Relaxed crystal structures

Zr2BS (R-3m), relaxed in r2SCAN:
{"group": "R-3m", "cell": {"a": 3.538, "c": 18.249}, "sites": [["S", "3a", 0, 0, 0], ["B", "3b", 0, 0, 0.5], ["Zr", "6c", 0, 0, 0.2373]]}

Zr2BS (P63/mmc), no spin, relaxed in r2SCAN:
{"group": "P6_3/mmc", "cell": {"a": 3.522, "c": 12.319}, "sites": [["B", "2a", 0, 0, 0], ["S", "2c", "1/3", "2/3", 0.25], ["Zr", "4f", "1/3", "2/3", 0.6051]]}

Zr2BAs (R-3m), relaxed in r2SCAN:
{"group": "R-3m", "cell": {"a": 3.61, "c": 18.487}, "sites": [["As", "3a", 0, 0, 0], ["B", "3b", 0, 0, 0.5], ["Zr", "6c", 0, 0, 0.2393]]}

Zr2BSe (R-3m), no spin, relaxed in r2SCAN:
{"group": "R-3m", "cell": {"a": 3.585, "c": 19.005}, "sites": [["Se", "3a", 0, 0, 0], ["B", "3b", 0, 0, 0.5], ["Zr", "6c", 0, 0, 0.2335]]}

Ti2BS (R-3m), relaxed in r2SCAN:
{"group": "R-3m", "cell": {"a": 3.299, "c": 17.014}, "sites": [["S", "3a", 0, 0, 0], ["B", "3b", 0, 0, 0.5], ["Ti", "6c", 0, 0, 0.2365]]}

MgFeS2 (R-3m), relaxed in r2SCAN:
{"group": "R-3m", "cell": {"a": 3.628, "c": 17.671}, "sites": [["Mg", "3a", 0, 0, 0], ["Fe", "3b", 0, 0, 0.5], ["S", "6c", 0, 0, 0.2472]]}

MgZrS2 (R-3m), no spin, relaxed in r2SCAN:
{"group": "R-3m", "cell": {"a": 3.513, "c": 19.761}, "sites": [["Mg", "3a", 0, 0, 0], ["Zr", "3b", 0, 0, 0.5], ["S", "6c", 0, 0, 0.2546]]}
